Relaxed structures from a DFT study of cyclo[CH2CH2CH2CH2CH] adsorbed on Si-terminated NbSi2(10-12)

They can include metastable forms and reference structures, such as a clean host or a free molecule. Learned potentials proposed many of the starting structures, and made any amorphous part.

A slab (C5H9Nb27Si60), relaxed in rev-vdW-DF2 with the first 45 atoms held:
101
Lattice="14.3393 0 0 -4.658 10.7008 0 0 0 25" pbc="T T F"
Si 10.837 1.617 6
Si 6.56 2.243 6.037
Si -0.275 5.184 6
Si 9.787 5.81 6.037
Si 2.952 8.751 6
Si -1.325 9.377 6.037
Si 13.782 0.504 6.487
Si 2.67 4.071 6.487
Si 5.897 7.638 6.487
Nb 8.364 0.541 6.881
Si 4.105 1.081 6.863
Nb 11.592 4.108 6.881
Si 7.332 4.648 6.863
Nb 0.479 7.674 6.881
Si 10.559 8.215 6.863
Nb 0.284 2.986 7.313
Nb 3.511 6.553 7.313
Nb 6.738 10.12 7.313
Nb 1.702 0.082 7.744
Nb 4.929 3.648 7.744
Nb 8.156 7.215 7.744
Si 9.119 3.031 7.763
Si -1.993 6.598 7.763
Si 1.234 10.165 7.763
Si 12.238 1.901 8.138
Si 1.126 5.468 8.138
Si 4.353 9.035 8.138
Si 6.803 2.023 8.588
Si 2.526 2.649 8.626
Si 10.03 5.59 8.588
Si 5.753 6.216 8.626
Si -1.082 9.157 8.588
Si 8.981 9.783 8.626
Si 9.748 0.911 9.076
Si -1.364 4.478 9.076
Si 1.863 8.045 9.076
Nb 4.331 0.947 9.47
Si 0.071 1.487 9.451
Nb 7.558 4.514 9.47
Si 3.298 5.054 9.451
Nb 10.785 8.081 9.47
Si 6.525 8.621 9.451
Nb 10.589 3.393 9.901
Nb -0.523 6.96 9.901
Nb 2.704 10.526 9.901
Nb 12.003 0.492 10.311
Si 5.088 3.424 10.318
Nb 0.895 4.064 10.316
Si 8.308 6.988 10.32
Nb 4.119 7.626 10.307
Si -2.803 10.559 10.318
Si 8.217 2.305 10.712
Si 11.448 5.857 10.701
Si 0.333 9.444 10.716
Si 12.836 3.068 11.189
Si 1.723 6.63 11.155
Si 9.179 9.564 11.229
Si 4.951 10.198 11.179
Si 2.721 2.438 11.259
Si 5.956 5.998 11.257
Si 5.707 1.328 11.704
Si 8.93 4.892 11.709
Si -2.167 8.463 11.725
Nb 0.309 1.384 12.033
Nb 3.543 4.947 12.028
Nb 6.766 8.513 12.036
Si 10.455 1.887 12.212
Si -0.668 5.474 12.216
Si 2.562 9.033 12.193
Nb 3.348 0.21 12.396
Nb 6.58 3.77 12.406
Nb 9.799 7.347 12.407
Nb 11.183 4.427 12.843
Nb 7.956 0.871 12.861
Si 4.377 7.367 12.938
Nb 0.099 8.012 12.879
Si 12.277 0.2 12.953
Si 1.15 3.794 12.956
Si 4.209 2.636 13.202
Si 7.443 6.206 13.206
Si -3.736 9.796 13.194
Si 1.769 6.182 13.533
Si 12.754 2.544 13.578
Si 8.91 3.288 13.596
Si -2.266 6.795 13.597
Si 4.926 9.733 13.576
Si 1.024 10.447 13.608
H -0.319 8.016 14.952
C -1.277 7.428 15.141
H -0.619 5.318 15.432
H -2.7 9.08 15.601
C -0.911 6.204 16.017
C -2.119 8.292 16.105
H 10.414 7.102 16.245
H 11.59 5.11 16.48
H -0.045 6.477 16.647
C -3.002 7.264 16.827
H -1.434 8.79 16.814
C -2.168 5.955 16.881
H -3.306 7.616 17.823
H -1.887 5.689 17.91

A slab (C5H9Nb27Si60), relaxed in rev-vdW-DF2 with the first 45 atoms held:
101
Lattice="14.3393 0 0 -4.658 10.7008 0 0 0 25" pbc="T T F"
Si 10.837 1.617 6
Si 6.56 2.243 6.037
Si -0.275 5.184 6
Si 9.787 5.81 6.037
Si 2.952 8.751 6
Si -1.325 9.377 6.037
Si 13.782 0.504 6.487
Si 2.67 4.071 6.487
Si 5.897 7.638 6.487
Nb 8.364 0.541 6.881
Si 4.105 1.081 6.863
Nb 11.592 4.108 6.881
Si 7.332 4.648 6.863
Nb 0.479 7.674 6.881
Si 10.559 8.215 6.863
Nb 0.284 2.986 7.313
Nb 3.511 6.553 7.313
Nb 6.738 10.12 7.313
Nb 1.702 0.082 7.744
Nb 4.929 3.648 7.744
Nb 8.156 7.215 7.744
Si 9.119 3.031 7.763
Si -1.993 6.598 7.763
Si 1.234 10.165 7.763
Si 12.238 1.901 8.138
Si 1.126 5.468 8.138
Si 4.353 9.035 8.138
Si 6.803 2.023 8.588
Si 2.526 2.649 8.626
Si 10.03 5.59 8.588
Si 5.753 6.216 8.626
Si -1.082 9.157 8.588
Si 8.981 9.783 8.626
Si 9.748 0.911 9.076
Si -1.364 4.478 9.076
Si 1.863 8.045 9.076
Nb 4.331 0.947 9.47
Si 0.071 1.487 9.451
Nb 7.558 4.514 9.47
Si 3.298 5.054 9.451
Nb 10.785 8.081 9.47
Si 6.525 8.621 9.451
Nb 10.589 3.393 9.901
Nb -0.523 6.96 9.901
Nb 2.704 10.526 9.901
Nb 12.006 0.497 10.316
Si 5.081 3.421 10.321
Nb 0.892 4.059 10.307
Si 8.309 6.992 10.319
Nb 4.118 7.626 10.311
Si -2.797 10.558 10.319
Si 8.221 2.291 10.703
Si 11.444 5.877 10.716
Si 0.332 9.439 10.712
Si 12.836 3.063 11.156
Si 5.953 5.997 11.231
Si 1.724 6.63 11.178
Si 4.951 10.202 11.188
Si 2.728 2.431 11.257
Si 9.175 9.571 11.259
Si 5.703 1.325 11.71
Si 8.946 4.895 11.723
Si -2.179 8.463 11.704
Nb 0.315 1.38 12.029
Nb 3.539 4.945 12.035
Nb 6.762 8.517 12.034
Si 10.446 1.907 12.214
Si -0.667 5.465 12.192
Si 2.57 9.021 12.213
Nb 3.352 0.203 12.407
Nb 6.572 3.781 12.408
Nb 9.802 7.344 12.398
Nb 7.957 0.859 12.846
Si 1.151 3.799 12.938
Nb 11.209 4.445 12.878
Nb 0.071 8.005 12.861
Si 12.261 0.226 12.957
Si 4.391 7.334 12.952
Si 4.213 2.639 13.206
Si 7.38 6.229 13.196
Si -3.678 9.77 13.203
Si 12.872 2.61 13.535
Si 8.852 3.226 13.601
Si 1.7 6.166 13.576
Si -2.204 6.881 13.607
Si 4.87 9.677 13.578
Si 1.025 10.421 13.597
H 10.779 4.488 14.95
C 9.834 3.881 15.137
H 10.179 1.698 15.507
H 7.904 4.691 15.848
H 9.228 5.862 15.922
C 10.283 2.668 16.018
C 8.978 4.8 16.068
H 11.352 2.785 16.271
H 8.427 2.322 17.094
C 9.417 2.772 17.279
C 9.27 4.283 17.483
H 10.221 4.703 17.855
H 9.866 2.252 18.137
H 8.48 4.554 18.198

A slab (C5H9Nb27Si60), relaxed in rev-vdW-DF2 with the first 45 atoms held:
101
Lattice="14.3393 0 0 -4.658 10.7008 0 0 0 25" pbc="T T F"
Si 10.837 1.617 6
Si 6.56 2.243 6.037
Si -0.275 5.184 6
Si 9.787 5.81 6.037
Si 2.952 8.751 6
Si -1.325 9.377 6.037
Si 13.782 0.504 6.487
Si 2.67 4.071 6.487
Si 5.897 7.638 6.487
Nb 8.364 0.541 6.881
Si 4.105 1.081 6.863
Nb 11.592 4.108 6.881
Si 7.332 4.648 6.863
Nb 0.479 7.674 6.881
Si 10.559 8.215 6.863
Nb 0.284 2.986 7.313
Nb 3.511 6.553 7.313
Nb 6.738 10.12 7.313
Nb 1.702 0.082 7.744
Nb 4.929 3.648 7.744
Nb 8.156 7.215 7.744
Si 9.119 3.031 7.763
Si -1.993 6.598 7.763
Si 1.234 10.165 7.763
Si 12.238 1.901 8.138
Si 1.126 5.468 8.138
Si 4.353 9.035 8.138
Si 6.803 2.023 8.588
Si 2.526 2.649 8.626
Si 10.03 5.59 8.588
Si 5.753 6.216 8.626
Si -1.082 9.157 8.588
Si 8.981 9.783 8.626
Si 9.748 0.911 9.076
Si -1.364 4.478 9.076
Si 1.863 8.045 9.076
Nb 4.331 0.947 9.47
Si 0.071 1.487 9.451
Nb 7.558 4.514 9.47
Si 3.298 5.054 9.451
Nb 10.785 8.081 9.47
Si 6.525 8.621 9.451
Nb 10.589 3.393 9.901
Nb -0.523 6.96 9.901
Nb 2.704 10.526 9.901
Nb 12.005 0.494 10.305
Si 5.08 3.421 10.314
Nb 0.893 4.06 10.309
Si 8.327 7.016 10.312
Nb 4.127 7.624 10.307
Si -2.797 10.563 10.319
Si 8.231 2.297 10.704
Si 11.448 5.867 10.709
Si 0.338 9.436 10.71
Si 12.833 3.071 11.18
Si 1.726 6.636 11.182
Si 9.187 9.575 11.247
Si 4.945 10.2 11.166
Si 2.724 2.431 11.257
Si 5.943 6.005 11.325
Si 5.705 1.317 11.704
Si -2.169 8.471 11.709
Si 8.906 4.908 11.777
Nb 0.311 1.387 12.034
Nb 3.539 4.948 12.038
Nb 6.771 8.542 12.014
Si 10.472 1.902 12.2
Si -0.649 5.471 12.211
Si 2.574 9.034 12.213
Nb 3.357 0.204 12.405
Nb 6.582 3.74 12.364
Nb 9.829 7.348 12.377
Si 12.275 0.23 12.948
Nb 7.966 0.88 12.859
Si 1.142 3.797 12.946
Nb 11.19 4.455 12.869
Si 4.389 7.385 12.937
Nb 0.085 8.021 12.865
Si 4.209 2.64 13.201
Si -3.693 9.773 13.207
Si 7.456 6.302 13.27
Si 12.81 2.602 13.576
Si 8.937 3.233 13.594
Si 1.69 6.156 13.579
Si -2.197 6.862 13.591
Si 4.985 9.792 13.567
Si 1.032 10.428 13.602
C 7.298 6.014 15.166
H 5.141 5.748 15.266
H 8.189 5.391 15.391
H 6.027 4.239 15.516
C 6.046 5.321 15.732
H 6.609 8.014 15.669
H 8.357 7.811 15.913
C 7.385 7.302 16.004
C 6.07 5.638 17.249
C 7.081 6.804 17.426
H 5.066 5.913 17.603
H 6.383 4.758 17.83
H 8.009 6.435 17.888
H 6.692 7.604 18.073

A slab (C5H9Nb27Si60), relaxed in rev-vdW-DF2 with the first 45 atoms held:
101
Lattice="14.3393 0 0 -4.658 10.7008 0 0 0 25" pbc="T T F"
Si 10.837 1.617 6
Si 6.56 2.243 6.037
Si -0.275 5.184 6
Si 9.787 5.81 6.037
Si 2.952 8.751 6
Si -1.325 9.377 6.037
Si 13.782 0.504 6.487
Si 2.67 4.071 6.487
Si 5.897 7.638 6.487
Nb 8.364 0.541 6.881
Si 4.105 1.081 6.863
Nb 11.592 4.108 6.881
Si 7.332 4.648 6.863
Nb 0.479 7.674 6.881
Si 10.559 8.215 6.863
Nb 0.284 2.986 7.313
Nb 3.511 6.553 7.313
Nb 6.738 10.12 7.313
Nb 1.702 0.082 7.744
Nb 4.929 3.648 7.744
Nb 8.156 7.215 7.744
Si 9.119 3.031 7.763
Si -1.993 6.598 7.763
Si 1.234 10.165 7.763
Si 12.238 1.901 8.138
Si 1.126 5.468 8.138
Si 4.353 9.035 8.138
Si 6.803 2.023 8.588
Si 2.526 2.649 8.626
Si 10.03 5.59 8.588
Si 5.753 6.216 8.626
Si -1.082 9.157 8.588
Si 8.981 9.783 8.626
Si 9.748 0.911 9.076
Si -1.364 4.478 9.076
Si 1.863 8.045 9.076
Nb 4.331 0.947 9.47
Si 0.071 1.487 9.451
Nb 7.558 4.514 9.47
Si 3.298 5.054 9.451
Nb 10.785 8.081 9.47
Si 6.525 8.621 9.451
Nb 10.589 3.393 9.901
Nb -0.523 6.96 9.901
Nb 2.704 10.526 9.901
Nb 12.005 0.491 10.306
Si 5.086 3.425 10.329
Nb 0.895 4.06 10.309
Si 8.326 7.008 10.315
Nb 4.126 7.623 10.295
Si -2.799 10.562 10.319
Si 8.224 2.304 10.708
Si 11.447 5.87 10.709
Si 0.336 9.437 10.709
Si 2.73 2.432 11.248
Si 12.84 3.073 11.178
Si 1.72 6.636 11.181
Si 9.186 9.569 11.246
Si 4.946 10.198 11.168
Si 5.944 5.995 11.305
Si 5.706 1.332 11.707
Si -2.174 8.47 11.711
Si 8.899 4.908 11.784
Nb 0.314 1.385 12.034
Nb 3.528 4.952 12.032
Nb 6.759 8.534 12.023
Si 10.498 1.873 12.173
Si -0.646 5.468 12.211
Si 2.563 9.037 12.205
Nb 3.356 0.209 12.405
Nb 6.585 3.753 12.413
Nb 9.822 7.345 12.395
Nb 7.966 0.868 12.857
Si 1.149 3.798 12.947
Nb 11.196 4.447 12.859
Si 4.354 7.381 12.905
Nb 0.082 8.023 12.865
Si 12.292 0.217 12.952
Si 4.185 2.646 13.216
Si -3.698 9.772 13.212
Si 7.429 6.32 13.25
Si 12.808 2.59 13.576
Si 8.99 3.172 13.554
Si 1.689 6.162 13.579
Si -2.196 6.857 13.589
Si 4.952 9.756 13.569
Si 1.03 10.43 13.602
H 6.596 4.423 14.79
C 6.941 5.48 14.94
H 5.002 6.558 15.191
H 9.119 5.273 15.423
H 6.59 8.301 15.726
C 5.886 6.24 15.767
C 8.157 5.513 15.9
H 8.792 7.6 15.892
C 6.66 7.418 16.383
C 8.134 6.942 16.483
H 5.517 5.56 16.556
H 7.993 4.762 16.693
H 6.241 7.71 17.356
H 8.514 6.956 17.514

A slab (C5H9Nb27Si60), relaxed in rev-vdW-DF2 with the first 45 atoms held:
101
Lattice="14.3393 0 0 -4.658 10.7008 0 0 0 25" pbc="T T F"
Si 10.837 1.617 6
Si 6.56 2.243 6.037
Si -0.275 5.184 6
Si 9.787 5.81 6.037
Si 2.952 8.751 6
Si -1.325 9.377 6.037
Si 13.782 0.504 6.487
Si 2.67 4.071 6.487
Si 5.897 7.638 6.487
Nb 8.364 0.541 6.881
Si 4.105 1.081 6.863
Nb 11.592 4.108 6.881
Si 7.332 4.648 6.863
Nb 0.479 7.674 6.881
Si 10.559 8.215 6.863
Nb 0.284 2.986 7.313
Nb 3.511 6.553 7.313
Nb 6.738 10.12 7.313
Nb 1.702 0.082 7.744
Nb 4.929 3.648 7.744
Nb 8.156 7.215 7.744
Si 9.119 3.031 7.763
Si -1.993 6.598 7.763
Si 1.234 10.165 7.763
Si 12.238 1.901 8.138
Si 1.126 5.468 8.138
Si 4.353 9.035 8.138
Si 6.803 2.023 8.588
Si 2.526 2.649 8.626
Si 10.03 5.59 8.588
Si 5.753 6.216 8.626
Si -1.082 9.157 8.588
Si 8.981 9.783 8.626
Si 9.748 0.911 9.076
Si -1.364 4.478 9.076
Si 1.863 8.045 9.076
Nb 4.331 0.947 9.47
Si 0.071 1.487 9.451
Nb 7.558 4.514 9.47
Si 3.298 5.054 9.451
Nb 10.785 8.081 9.47
Si 6.525 8.621 9.451
Nb 10.589 3.393 9.901
Nb -0.523 6.96 9.901
Nb 2.704 10.526 9.901
Nb 12.004 0.493 10.305
Si 5.081 3.423 10.321
Nb 0.893 4.059 10.306
Si 8.312 6.99 10.322
Nb 4.122 7.631 10.319
Si -2.805 10.554 10.321
Si 8.225 2.306 10.708
Si 11.447 5.87 10.712
Si 0.328 9.439 10.712
Si 2.723 2.427 11.249
Si 12.835 3.066 11.173
Si 5.965 5.99 11.235
Si 1.724 6.634 11.188
Si 4.968 10.245 11.177
Si 9.181 9.562 11.254
Si 5.702 1.327 11.707
Si 8.937 4.899 11.7
Si -2.179 8.459 11.713
Nb 0.305 1.379 12.035
Nb 3.529 4.934 12.04
Nb 6.763 8.514 12.037
Si 10.462 1.901 12.218
Si -0.654 5.468 12.21
Si 2.574 9.025 12.221
Nb 3.347 0.205 12.405
Nb 6.58 3.772 12.402
Nb 9.809 7.337 12.41
Si 12.278 0.227 12.928
Nb 7.947 0.898 12.881
Si 1.145 3.779 12.941
Nb 11.192 4.452 12.871
Si 4.395 7.267 12.944
Nb 0.079 8.014 12.869
Si 4.193 2.627 13.208
Si 7.421 6.202 13.211
Si -3.689 9.766 13.212
Si 4.827 9.538 13.482
Si 12.846 2.631 13.568
Si 8.909 3.322 13.598
Si 1.65 6.126 13.579
Si -2.199 6.862 13.607
Si 0.996 10.437 13.587
H 8.401 0.624 14.999
C 4.396 10.403 15.144
H 11.065 0.603 15.437
H 2.927 8.764 15.504
H 6.752 8.955 15.9
C 10.269 0.093 16.002
C 3.636 9.405 16.05
H 4.883 7.617 16.279
C 6.056 9.45 16.598
H 9.932 0.786 16.793
C 4.759 8.605 16.75
H 3.047 9.985 16.783
H 6.592 9.579 17.549
H 4.508 8.425 17.805
